Relaxed structures: Pmc21 AlGaN2(010) [wurtzite (10-10)] on R-3c TeO3(10-11)

3 cells of AlGaN2(010) on 2 of TeO3(10-11), with [001] along [1-210]; the film is strained by −3.0% and −4.0% in the plane and +2.4% along its normal. The learned potential PET-MAD placed the film on the substrate, for up to three pairs of terminations. DFT then relaxed up to 6 Å on each side of the interface, with the rest of the substrate held and the rest of the film rigid, and the same atoms of each slab alone.

The interface (24 Al, 24 Ga, 48 N, 54 O and 18 Te atoms), relaxed in r2SCAN+rVV10:
168
Lattice="4.883 0 0 0 9.1396 0 0 0 53.76" pbc="T T F"
O 0.32 8.348 6.608
O 1.044 1.885 6.691
O 4.719 7.188 6.966
Te 0.057 0.927 7.858
Te 2.387 5.603 7.889
O 0.836 4.578 8.202
O 3.227 0.047 8.253
O 4.15 2.493 8.754
O 1.747 7.114 8.808
O 3.327 4.989 9.405
O 0.884 0.401 9.503
Te 0.007 3.897 9.866
Te 2.482 8.538 9.929
O 1.593 2.907 10.266
O 4.045 7.499 10.272
O 0.738 5.399 10.822
O 3.231 0.86 10.885
O 4.038 3.315 11.464
O 1.602 7.869 11.485
Te 2.45 2.299 11.918
Te 0.011 6.849 11.908
O 0.878 1.294 12.305
O 3.315 5.853 12.308
O 1.755 3.758 12.918
O 4.196 8.328 12.918
O 3.319 1.656 13.484
O 0.877 6.226 13.484
Te 0 0.656 13.924
Te 2.442 5.226 13.924
O 4.005 4.227 14.364
O 1.564 8.796 14.364
O 0.686 2.125 14.929
O 3.128 6.695 14.929
O 4.005 0.024 15.495
O 1.564 4.593 15.495
Te 0 3.594 15.935
Te 2.442 8.164 15.935
O 3.319 2.594 16.375
O 0.877 7.164 16.375
O 1.755 0.492 16.941
O 4.196 5.062 16.941
O 0.877 2.961 17.506
O 3.319 7.53 17.506
Te 2.442 1.961 17.947
Te 0 6.531 17.947
O 4.005 0.961 18.387
O 1.564 5.531 18.387
O 3.128 3.429 18.952
O 0.686 7.999 18.952
O 1.565 1.316 19.532
O 4.019 5.902 19.539
Te 4.876 0.317 19.961
Te 2.454 4.906 19.985
O 0.894 3.873 20.396
O 3.312 8.454 20.434
O 4.184 1.777 20.98
O 1.756 6.376 21.013
O 3.342 4.228 21.564
O 0.836 8.831 21.572
Te 0.053 3.21 21.973
Te 2.421 7.889 22.036
O 1.612 2.188 22.445
O 3.918 6.764 22.485
O 0.703 4.71 22.956
O 3.208 0.147 23.079
O 4.139 2.62 23.626
O 1.479 7.208 23.604
Te 4.831 6.118 23.997
Te 2.5 1.733 24.093
O 1.321 0.567 24.893
O 1.919 3.282 24.951
O 3.204 6.888 25.575
N 4.026 0.816 26.609
Ga 1.017 0.772 26.723
Ga 1.166 3.72 26.653
N 4.209 3.832 26.702
Ga 1.305 6.842 26.671
N 4.148 6.884 26.698
Al 3.601 2.33 27.545
N 1.792 5.3 27.615
Al 3.655 5.266 27.603
N 1.716 8.374 27.649
Al 3.569 8.486 27.568
N 1.751 2.241 27.688
N 4.173 8.389 29.349
Al 1.151 2.279 29.439
N 4.184 2.286 29.372
Al 1.17 5.32 29.417
N 4.202 5.349 29.386
Al 1.141 8.373 29.438
N 1.683 6.849 30.347
N 1.677 0.75 30.361
Ga 3.597 0.773 30.366
N 1.692 3.807 30.354
Ga 3.612 3.807 30.366
Ga 3.601 6.866 30.367
Ga 1.16 0.762 32.209
N 4.122 0.766 32.227
Ga 1.16 3.808 32.209
N 4.122 3.813 32.227
Ga 1.16 6.855 32.209
N 4.122 6.859 32.227
N 1.741 2.281 33.21
Al 3.594 2.289 33.156
N 1.741 5.328 33.21
Al 3.594 5.335 33.156
N 1.741 8.374 33.21
Al 3.594 8.382 33.156
N 4.184 2.282 34.93
N 4.184 5.329 34.93
N 4.184 8.375 34.93
Al 1.154 2.289 34.986
Al 1.154 5.336 34.986
Al 1.154 8.382 34.986
N 1.681 0.767 35.914
Ga 3.603 0.763 35.932
N 1.681 3.813 35.914
Ga 3.603 3.809 35.932
N 1.681 6.86 35.914
Ga 3.603 6.856 35.932
Ga 1.16 0.762 37.776
N 4.122 0.766 37.794
Ga 1.16 3.808 37.776
N 4.122 3.813 37.794
Ga 1.16 6.855 37.776
N 4.122 6.859 37.794
Al 3.594 2.289 38.722
Al 3.594 5.335 38.722
Al 3.594 8.382 38.722
N 1.741 2.281 38.777
N 1.741 5.328 38.777
N 1.741 8.374 38.777
N 4.184 2.282 40.497
N 4.184 5.329 40.497
N 4.184 8.375 40.497
Al 1.154 2.289 40.552
Al 1.154 5.336 40.552
Al 1.154 8.382 40.552
N 1.681 0.767 41.481
Ga 3.603 0.763 41.499
N 1.681 3.813 41.481
Ga 3.603 3.809 41.499
N 1.681 6.86 41.481
Ga 3.603 6.856 41.499
Ga 1.172 0.764 43.35
N 4.13 0.762 43.351
Ga 1.172 3.811 43.35
N 4.13 3.808 43.351
Ga 1.172 6.857 43.35
N 4.13 6.855 43.351
Al 3.584 2.286 44.242
Al 3.584 5.332 44.242
Al 3.584 8.379 44.242
N 1.738 2.288 44.35
N 1.738 5.334 44.35
N 1.738 8.381 44.35
N 4.197 2.285 46.048
N 4.197 5.331 46.048
N 4.197 8.378 46.048
Al 1.155 2.285 46.189
Al 1.155 5.332 46.189
Al 1.155 8.379 46.189
Ga 3.433 0.761 46.809
Ga 3.433 3.808 46.809
Ga 3.433 6.854 46.809
N 1.652 0.762 47.049
N 1.652 3.808 47.049
N 1.652 6.855 47.049

The strained slab of Pmc21 AlGaN2(010) [wurtzite (10-10)] alone (24 Al, 24 Ga and 48 N atoms), relaxed in r2SCAN+rVV10:
96
Lattice="4.883 0 0 0 9.1396 0 0 0 33.6" pbc="T T F"
N 4.175 0.728 6.6
N 4.175 3.775 6.6
N 4.175 6.821 6.6
Ga 1.075 0.728 6.827
Ga 1.075 3.774 6.827
Ga 1.075 6.821 6.827
Al 3.675 2.251 7.456
Al 3.675 5.298 7.456
Al 3.675 8.344 7.456
N 1.831 2.251 7.603
N 1.831 5.298 7.603
N 1.831 8.344 7.603
N 4.249 2.252 9.304
N 4.249 5.299 9.304
N 4.249 8.345 9.304
Al 1.212 2.251 9.406
Al 1.212 5.298 9.406
Al 1.212 8.344 9.406
N 1.754 0.728 10.303
Ga 3.677 0.729 10.3
N 1.754 3.775 10.303
Ga 3.677 3.776 10.3
N 1.754 6.821 10.303
Ga 3.677 6.822 10.3
Ga 1.226 0.728 12.156
N 4.187 0.733 12.173
Ga 1.226 3.775 12.156
N 4.187 3.779 12.173
Ga 1.226 6.821 12.156
N 4.187 6.826 12.173
Al 3.66 2.255 13.102
Al 3.66 5.301 13.102
Al 3.66 8.348 13.102
N 1.806 2.248 13.156
N 1.806 5.294 13.156
N 1.806 8.341 13.156
N 4.249 2.249 14.877
Al 1.22 2.255 14.932
Al 1.22 5.302 14.932
N 4.249 5.295 14.877
Al 1.22 8.348 14.932
N 4.249 8.342 14.877
N 1.747 0.733 15.861
Ga 3.668 0.729 15.878
N 1.747 3.78 15.861
Ga 3.668 3.776 15.878
N 1.747 6.826 15.861
Ga 3.668 6.822 15.878
Ga 1.226 0.728 17.722
N 4.187 0.733 17.74
Ga 1.226 3.775 17.722
N 4.187 3.779 17.74
Ga 1.226 6.821 17.722
N 4.187 6.826 17.74
N 1.806 2.248 18.723
Al 3.66 2.255 18.669
N 1.806 5.294 18.723
Al 3.66 5.301 18.669
N 1.806 8.341 18.723
Al 3.66 8.348 18.669
N 4.249 2.249 20.443
N 4.249 5.295 20.443
N 4.249 8.342 20.443
Al 1.22 2.255 20.498
Al 1.22 5.302 20.498
Al 1.22 8.348 20.498
N 1.747 0.733 21.427
Ga 3.668 0.729 21.445
N 1.747 3.78 21.427
Ga 3.668 3.776 21.445
N 1.747 6.826 21.427
Ga 3.668 6.822 21.445
Ga 1.238 0.731 23.296
N 4.195 0.728 23.297
Ga 1.238 3.777 23.296
N 4.195 3.775 23.297
Ga 1.238 6.824 23.296
N 4.195 6.822 23.297
Al 3.65 2.252 24.188
Al 3.65 5.299 24.188
Al 3.65 8.345 24.188
N 1.804 2.254 24.296
N 1.804 5.301 24.296
N 1.804 8.347 24.296
N 4.263 2.251 25.994
N 4.263 5.298 25.994
N 4.263 8.344 25.994
Al 1.221 2.252 26.135
Al 1.221 5.298 26.135
Al 1.221 8.345 26.135
Ga 3.498 0.728 26.755
Ga 3.498 3.774 26.755
Ga 3.498 6.821 26.755
N 1.717 0.728 26.995
N 1.717 3.775 26.995
N 1.717 6.821 26.995
